Relaxed surfaces of Nb3Hf2TiN3O9 (P21)

Miller indices refer to the conventional cell with roughly a = 4.9 Å, b = 5.0 Å, c = 15.6 Å, beta = 90.5°. A slab's termination, or an adsorbate's site, needn't be the most stable one. Unless it was free, the lattice is the bulk crystal's, which may come from another functional.

A (001) slab (8 Hf, 12 N, 12 Nb, 36 O and 4 Ti atoms), relaxed in r2SCAN with the first 32 atoms held:
72
Lattice="4.9969 0 0 0 9.7803 0 0 0 30.25" pbc="T T F"
O 2.996 4.79 11.805
O 2.996 9.68 11.805
N 4.971 2.398 12.196
N 4.971 7.288 12.196
O 2.478 2.443 12.534
O 2.478 7.333 12.534
O 0.65 4.634 13.054
O 0.65 9.524 13.054
Hf 3.76 3.743 13.568
Hf 3.76 8.633 13.568
Hf 1.266 1.466 13.907
Hf 1.266 6.357 13.907
O 3.151 0.585 14.419
O 3.151 5.475 14.419
O 4.984 2.762 14.936
O 4.984 7.652 14.936
N 2.477 2.838 15.27
N 2.477 7.728 15.27
O 0.494 0.408 15.684
O 0.494 5.298 15.684
Nb 3.69 1.58 16.229
Nb 3.69 6.47 16.229
Nb 1.192 3.712 16.518
Nb 1.192 8.602 16.518
O 2.992 4.884 17.063
O 2.992 9.774 17.063
N 4.975 2.453 17.477
N 4.975 7.343 17.477
O 2.485 2.53 17.811
O 2.485 7.42 17.811
O 0.652 4.707 18.328
O 0.652 9.597 18.328
O 0.654 5.573 7.443
O 2.109 2.455 7.546
O 2.787 7.703 7.505
O 0.197 0.004 7.803
Ti 1.607 6.453 8.446
Ti 1.187 1.215 8.635
Ti 3.229 3.404 8.587
Ti 3.798 8.64 8.574
O 2.986 5.172 9.029
O 2.811 0.329 9.184
O 4.73 2.467 9.294
O 0.156 7.533 9.537
N 2.337 2.651 10.086
N 2.655 7.616 10.099
O 0.369 0.279 10.428
O 0.406 5.099 10.37
Nb 3.81 6.335 10.914
Nb 3.706 1.457 10.963
Nb 1.236 8.483 11.206
Nb 1.196 3.703 11.305
Hf 3.789 3.811 18.847
Hf 3.789 8.701 18.846
Hf 1.301 1.517 19.178
Hf 1.3 6.407 19.178
O 3.092 0.593 19.699
O 3.092 5.483 19.698
O 0.026 2.817 20.141
O 0.026 7.707 20.141
N 2.512 2.824 20.719
N 2.511 7.714 20.719
O 0.37 0.445 20.933
O 0.37 5.336 20.934
Nb 3.802 1.559 21.579
Nb 3.802 6.449 21.579
Nb 1.191 3.793 21.729
Nb 1.191 8.683 21.729
O 2.673 0.313 22.421
O 2.673 5.203 22.421
N 0.001 2.693 22.681
N 0 7.584 22.681

A (10-3) slab (12 Hf, 18 N, 18 Nb, 54 O and 6 Ti atoms), relaxed in r2SCAN with the first 42 atoms held:
108
Lattice="4.9969 0 0 0 21.2709 0 0 0 25.2405" pbc="T T F"
O 2.992 3.973 10.511
O 3.02 11.133 10.519
O 2.996 18.127 10.572
O 0.494 2.68 11.145
O 0.498 9.797 11.084
O 0.522 16.791 11.137
Hf 1.261 7.792 11.515
Hf 1.266 0.658 11.578
Ti 1.202 14.815 11.571
Nb 1.192 4.371 11.741
O 2.485 6.123 11.727
Nb 1.2 11.493 11.666
O 2.473 13.287 11.685
O 3.149 8.775 11.82
Nb 1.192 18.483 11.792
O 2.478 20.258 11.797
O 3.151 1.633 11.876
N 4.976 13.043 11.924
N 4.975 5.929 12.011
O 3.122 15.894 11.985
N 4.971 20.041 12.059
N 2.477 4.05 13.23
N 2.472 11.21 13.182
O 0.624 15.356 13.255
N 2.477 18.208 13.317
O 0.65 1.204 13.421
O 0.652 8.347 13.364
O 4.977 10.993 13.444
Nb 3.69 12.767 13.449
O 4.984 3.857 13.513
Nb 3.69 5.609 13.5
O 4.972 17.964 13.555
Nb 3.698 19.757 13.574
Hf 3.76 2.187 13.725
Hf 3.764 9.322 13.662
Ti 3.7 16.435 13.67
O 2.992 7.3 14.095
O 3.02 14.46 14.104
O 2.996 0.183 14.156
O 0.494 6.006 14.73
O 0.498 13.123 14.669
O 0.522 20.117 14.721
O 1.733 3.387 7.023
O 1.092 7.098 6.976
O 1.029 21.182 7.025
O 1.697 17.494 7.087
O 1.745 10.693 7.206
O 1.023 13.984 7.173
Hf 1.468 5.253 7.742
Nb 1.194 1.685 7.782
Nb 1.22 8.873 7.757
Hf 1.452 19.359 7.809
Nb 1.146 15.816 7.873
Ti 1.532 12.379 7.966
N 4.532 2.356 8.236
O 3.281 5.635 8.171
N 4.517 9.447 8.174
O 3.264 19.753 8.233
N 4.471 16.478 8.287
O 3.173 12.866 8.456
N 2.133 1.225 9.442
N 2.116 8.394 9.413
N 2.055 15.451 9.548
O 0.722 5.088 9.596
O 0.614 12.148 9.599
O 0.706 19.209 9.658
Nb 3.703 2.218 9.941
Nb 3.711 9.378 9.897
Nb 3.672 16.373 10.014
Hf 3.837 5.851 10.075
O 4.724 7.618 10.116
Hf 3.828 20.002 10.137
O 4.749 0.482 10.164
Ti 3.89 12.953 10.154
O 4.694 14.623 10.221
O 2.196 16.627 15.019
O 2.225 2.361 15.124
O 2.251 9.497 15.077
Hf 1.33 11.248 15.104
Ti 1.392 18.297 15.087
Hf 1.339 4.129 15.165
Nb 1.174 14.877 15.226
Nb 1.212 0.602 15.343
Nb 1.205 7.762 15.299
O 3.22 4.891 15.644
O 3.204 12.042 15.583
O 3.113 19.102 15.641
N 4.554 15.8 15.693
N 4.614 1.586 15.828
N 4.631 8.755 15.798
O 0.674 18.385 16.784
N 2.033 7.624 17.004
O 0.766 11.498 17.008
N 1.972 14.772 16.953
N 2.019 0.533 17.067
O 0.783 4.344 17.069
Ti 4.031 18.872 17.275
Hf 3.95 11.891 17.432
Nb 3.645 15.434 17.368
Nb 3.718 1.106 17.483
Hf 3.967 4.727 17.498
Nb 3.693 8.295 17.459
O 4.244 20.557 18.035
O 3.521 17.266 18.067
O 4.232 6.593 18.217
O 3.527 10.069 18.216
O 4.196 13.757 18.154
O 3.591 2.881 18.265

A (11-3) slab (16 Hf, 24 N, 24 Nb, 72 O and 8 Ti atoms), relaxed in r2SCAN with the first 62 atoms held:
144
Lattice="6.9916 0 0 -3.129 18.709 0 0 0 26.0567" pbc="T T F"
N -1.629 10.166 10.849
N 1.711 3.885 10.92
N 1.961 16.282 10.957
Hf 1.995 6.157 11.265
Nb 3.793 9.004 11.34
Ti -1.417 12.295 11.276
Hf 2.232 18.575 11.319
Nb 0.182 2.693 11.381
Nb 3.458 3.058 11.408
Nb 0.113 9.346 11.352
Nb 0.409 15.12 11.446
Nb 3.709 15.457 11.449
O 5.565 3.745 11.458
O 2.173 10.052 11.481
Ti 1.942 12.173 11.525
O -1.198 16.179 11.51
Hf 5.376 5.943 11.556
Hf -1.385 18.357 11.604
O 1.933 1.648 12.146
O 5.56 7.942 12.085
O 0.16 11.411 12.11
O 3.556 5.103 12.151
O 2.182 14.04 12.173
O 3.782 17.514 12.203
O 4.041 12.081 12.307
O 0.349 5.896 12.413
O 0.587 18.306 12.457
O 2.721 7.667 12.613
O 6.092 1.37 12.66
O -0.77 13.872 12.732
N 0.381 9.169 13.325
N 3.766 2.86 13.367
O 0.649 3.398 13.43
O 4.288 9.676 13.382
N 3.977 15.288 13.438
O 0.951 15.822 13.439
N 5.282 5.817 13.833
N 1.942 12.098 13.762
N -1.46 18.214 13.869
Hf 1.941 1.798 14.231
Hf 5.567 8.089 14.178
Ti 2.154 14.227 14.188
Nb 3.753 4.625 14.294
Nb 0.038 4.99 14.32
Nb 0.373 10.935 14.252
Nb 3.685 11.278 14.265
O 2.144 5.677 14.37
O -1.247 11.983 14.394
Ti -1.478 14.104 14.437
Nb 3.981 17.052 14.359
Nb 0.289 17.388 14.362
O 2.373 18.111 14.422
Hf 5.315 1.58 14.517
Hf 1.956 7.874 14.469
O 2.14 9.873 14.998
O 3.731 13.343 15.022
O 3.49 0.736 15.116
O 5.504 3.58 15.058
O 0.136 7.035 15.063
O -1.238 15.972 15.085
O 0.62 14.013 15.22
O 3.92 7.828 15.325
N 0.321 5.276 7.472
O 4.257 5.84 7.541
N 0.551 17.705 7.509
O 1.013 12.036 7.617
O -2.55 18.207 7.575
N 5.287 1.78 7.734
N 1.926 7.983 7.679
N 4.027 11.439 7.696
N -1.412 14.232 7.754
O 2.033 1.868 8.144
O 5.587 8.307 8.186
O 2.332 14.349 8.222
Hf 5.49 4.378 8.318
Nb 0.406 6.978 8.331
Hf -1.256 16.802 8.349
Nb 3.753 0.688 8.373
Nb 3.61 7.384 8.435
Nb -0.041 1.059 8.476
Nb 4.077 13.203 8.469
Ti 2.043 10.741 8.557
Nb 0.248 13.507 8.55
Hf 1.785 3.964 8.729
Ti 5.241 10.235 8.775
Hf 2.044 16.395 8.788
O -0.026 3.132 9.215
O 2.036 5.955 9.204
O 2.282 18.393 9.242
O 3.775 3.863 9.341
O 3.519 9.466 9.251
O 0.492 10.144 9.32
O -1.256 12.128 9.292
O 0.221 15.552 9.262
O 4.035 16.28 9.413
O -0.893 5.74 9.669
O -0.648 18.154 9.707
O 2.651 11.999 9.778
N 0.209 0.922 10.427
N 3.821 7.23 10.394
O 0.724 7.761 10.432
O 4.074 1.47 10.473
N 0.47 13.361 10.505
O 4.409 13.885 10.464
O 0.284 1.497 15.314
O 2.624 3.298 15.548
O -0.735 9.588 15.492
O 2.771 15.717 15.519
N 0.411 4.754 16.22
N 4.037 10.99 16.175
O 4.2 5.363 16.317
O 0.846 11.595 16.256
N 0.601 17.214 16.29
O -2.596 17.825 16.305
N -1.47 13.935 16.543
N 5.22 1.534 16.711
N 1.867 7.809 16.719
Nb 0.144 13.267 17.114
Nb -0.079 0.718 17.231
Nb 3.543 7.038 17.187
Hf 2.148 10.013 17.24
Nb 4.02 12.569 17.23
Nb 3.779 0.154 17.272
Hf 5.536 3.753 17.275
Nb 0.347 6.371 17.259
O -1.236 7.606 17.315
O 2.407 13.821 17.332
Ti 2.457 15.679 17.322
Ti -1.024 16.291 17.323
O 2.184 1.3 17.42
Hf -1.312 9.727 17.408
Hf 2.06 3.509 17.455
O 0.41 15.115 17.939
O 0.197 2.639 18.02
O 2.178 5.7 18.043
O 3.799 8.905 18.032
O -1.201 11.941 18.047
O 4.098 15.824 17.954
O 3.848 3.428 18.247
O 0.464 9.687 18.216
O 2.424 18.314 18.166
O -0.664 5.306 18.444
O 2.957 11.544 18.412
O -0.594 17.615 18.414

A (113) slab (16 Hf, 24 N, 24 Nb, 72 O and 8 Ti atoms), relaxed in r2SCAN with the first 60 atoms held:
144
Lattice="6.9916 0 0 3.4098 18.8691 0 0 0 26.244" pbc="T T F"
O 5.603 2.529 11.147
O 6.232 8.293 11.148
O 2.65 1.948 11.203
O 2.073 8.874 11.212
O 2.71 14.649 11.187
O 5.55 15.241 11.242
O 3.631 5.779 11.488
O 7.117 12.141 11.526
O 3.57 18.496 11.577
Nb 3.83 3.609 11.874
Nb 7.314 9.977 11.892
Nb 3.783 16.333 11.944
Hf 5.455 6.652 12.043
Ti 1.942 0.456 12.061
Ti 5.575 0.733 12.081
Hf 2.081 6.999 12.137
Hf 8.937 13.009 12.079
Nb 7.129 3.733 12.186
Nb 3.599 10.089 12.239
Hf 5.556 13.359 12.168
O 7.428 5.843 12.318
Nb 7.094 16.45 12.267
O 7.45 18.566 12.271
O 3.91 12.198 12.359
N 0.406 1.828 12.78
N 5.381 4.501 12.765
N 3.906 8.201 12.795
N 8.843 10.853 12.821
N 7.362 14.556 12.846
N 5.352 17.225 12.836
O 2.222 3.95 12.879
O 5.705 10.302 12.895
O 9.154 16.597 12.968
O 4.371 2.029 13.276
O 7.781 8.345 13.317
O 4.278 14.694 13.338
O 2.182 0.56 14.035
O 2.812 6.324 14.036
O 5.645 6.906 14.1
O 6.281 12.681 14.074
O 9.121 13.273 14.13
O 9.631 18.848 14.09
O 7.202 3.811 14.376
O 3.696 10.173 14.413
O 7.141 16.527 14.465
Nb 0.409 1.641 14.761
Nb 3.893 8.008 14.779
Nb 7.354 14.364 14.832
Hf 2.035 4.684 14.931
Ti 8.923 17.356 14.949
Hf 5.652 5.03 15.025
Hf 5.517 11.04 14.967
Ti 5.564 17.634 14.969
Nb 3.709 1.765 15.074
Nb 7.17 8.121 15.127
Hf 2.136 11.39 15.055
O 4.008 3.875 15.206
O 7.481 10.23 15.247
Nb 3.674 14.482 15.155
O 4.03 16.597 15.159
O 3.976 5.616 7.453
O 7.747 12.243 7.634
O 4.221 18.4 7.662
O 1.572 3.945 8.093
O 7.157 8.272 8.217
O 2.875 10.349 8.309
O 5.43 10.994 8.327
O 5.983 3.532 8.428
O 3.514 14.121 8.366
O 6.319 16.571 8.388
O 8.864 17.214 8.354
O 3.406 1.372 8.474
Nb 7.446 5.152 9.024
Nb 3.738 12.037 8.961
Nb 3.783 5.799 9.135
Hf 1.901 8.817 9.091
Nb 7.153 18.206 9.056
O 3.971 7.866 9.186
Hf 5.646 9.116 9.184
Nb 7.038 12.106 9.197
Hf 5.31 15.022 9.213
Nb 3.509 18.36 9.226
Ti 5.048 2.363 9.276
Ti 2.064 2.506 9.254
O 7.332 14.211 9.349
Hf 9.02 15.366 9.262
O 0.642 1.474 9.43
N 1.771 6.408 9.585
N 3.724 3.77 9.902
O 5.764 5.862 9.901
N 7.394 10.211 9.948
N 5.248 0.346 9.952
N 5.175 12.934 9.95
N 3.809 16.461 9.956
O 2.25 12.286 10.095
O 5.728 18.42 10.282
O 0.868 3.931 10.467
O 4.26 10.329 10.524
O 7.793 16.624 10.548
N 7.45 18.764 15.637
N 1.961 2.468 15.738
N 7.532 6.238 15.661
N 4.014 12.596 15.694
O 5.856 2.086 15.848
N 5.424 8.805 15.8
N 8.928 15.196 15.763
O 2.324 8.41 15.851
O 5.757 14.752 15.905
O 0.868 0.031 16.133
O 4.221 6.291 16.185
O 7.727 12.673 16.233
O 6.236 4.535 17.024
O 2.753 10.845 17.012
O 6.151 17.111 17.046
O 9.006 17.379 16.95
O 1.978 4.72 17.077
O 5.47 11.104 17.13
O 3.893 1.767 17.256
O 7.366 8.104 17.319
O 3.795 14.483 17.33
Nb 7.516 6.128 17.609
Nb 4.002 12.508 17.647
Nb 7.442 18.681 17.575
Ti 9.226 15.664 17.699
Ti 5.601 15.413 17.755
Hf 5.676 2.757 17.871
Hf 2.272 2.875 17.88
Hf 2.17 9.115 17.885
Hf 5.753 9.254 17.911
Nb 3.914 5.821 18.034
Nb 3.895 18.422 17.96
Nb 7.413 12.205 18.076
N 5.777 0.471 18.434
O 7.565 15.433 18.357
O 2.209 0.421 18.486
O 5.672 6.653 18.498
N 2.258 6.79 18.476
N 5.746 13.255 18.453
N 3.981 16.576 18.497
N 4.002 3.968 18.62
N 7.489 10.343 18.638
O 9.21 12.842 18.579
O 7.49 2.812 18.707
O 3.984 9.146 18.736
